Relaxed structures: ScPbPI2

In ScPbPI2, every I atom was replaced by Cl or Br. Each began in the structure of ScPbPI2, and the atoms and the lattice relaxed within its symmetry.

ScPbPI2 (P-6m2), unstable to distortion according to a learned potential, relaxed in rVV10 (our DFT code):
{"group": "P-6m2", "cell": {"a": 4.329, "c": 12.024}, "sites": [["I", "2i", "2/3", "1/3", 0.3212], ["P", "1e", "2/3", "1/3", 0], ["Pb", "1d", "1/3", "2/3", 0.5], ["Sc", "1a", 0, 0, 0]]}

ScPbPI2 (P-6m2), unstable to distortion according to a learned potential, relaxed in LDA (VASP):
{"group": "P-6m2", "cell": {"a": 4.242, "c": 11.693}, "sites": [["I", "2i", "2/3", "1/3", 0.3226], ["P", "1e", "2/3", "1/3", 0], ["Pb", "1d", "1/3", "2/3", 0.5], ["Sc", "1a", 0, 0, 0]]}

ScPbPCl2 (P-6m2), unstable to distortion according to a learned potential, relaxed in rVV10 (our DFT code):
{"group": "P-6m2", "cell": {"a": 4.254, "c": 10.917}, "sites": [["Cl", "2i", "2/3", "1/3", 0.3435], ["P", "1e", "2/3", "1/3", 0], ["Pb", "1d", "1/3", "2/3", 0.5], ["Sc", "1a", 0, 0, 0]]}

ScPbPCl2 (P-6m2), unstable to distortion according to a learned potential, relaxed in LDA (VASP):
{"group": "P-6m2", "cell": {"a": 4.171, "c": 10.693}, "sites": [["Cl", "2i", "2/3", "1/3", 0.3466], ["P", "1e", "2/3", "1/3", 0], ["Pb", "1d", "1/3", "2/3", 0.5], ["Sc", "1a", 0, 0, 0]]}

ScPbPBr2 (P-6m2), unstable to distortion according to a learned potential, relaxed in rVV10 (our DFT code):
{"group": "P-6m2", "cell": {"a": 4.283, "c": 11.324}, "sites": [["Br", "2i", "2/3", "1/3", 0.3324], ["P", "1e", "2/3", "1/3", 0], ["Pb", "1d", "1/3", "2/3", 0.5], ["Sc", "1a", 0, 0, 0]]}

ScPbPBr2 (P-6m2), unstable to distortion according to a learned potential, relaxed in LDA (VASP):
{"group": "P-6m2", "cell": {"a": 4.201, "c": 11.06}, "sites": [["Br", "2i", "2/3", "1/3", 0.3351], ["P", "1e", "2/3", "1/3", 0], ["Pb", "1d", "1/3", "2/3", 0.5], ["Sc", "1a", 0, 0, 0]]}

ScPbPBr2 (P-6m2), held on the lattice of ScPbPI2, relaxed in r2SCAN+rVV10 (our DFT code):
{"group": "P-6m2", "cell": {"a": 4.304, "c": 12.256}, "sites": [["Br", "2i", "2/3", "1/3", 0.3505], ["P", "1e", "2/3", "1/3", 0], ["Pb", "1d", "1/3", "2/3", 0.5], ["Sc", "1a", 0, 0, 0]]}

ScPbPBr2 (P-6m2), held on the lattice of ScPbPI2, relaxed in rVV10 (our DFT code):
{"group": "P-6m2", "cell": {"a": 4.329, "c": 12.023}, "sites": [["Br", "2i", "2/3", "1/3", 0.3433], ["P", "1e", "2/3", "1/3", 0], ["Pb", "1d", "1/3", "2/3", 0.5], ["Sc", "1a", 0, 0, 0]]}

ScPbPBr2 (P-6m2), held on the lattice of ScPbPI2, relaxed in LDA (VASP):
{"group": "P-6m2", "cell": {"a": 4.242, "c": 11.694}, "sites": [["Br", "2i", "2/3", "1/3", 0.3456], ["P", "1e", "2/3", "1/3", 0], ["Pb", "1d", "1/3", "2/3", 0.5], ["Sc", "1a", 0, 0, 0]]}
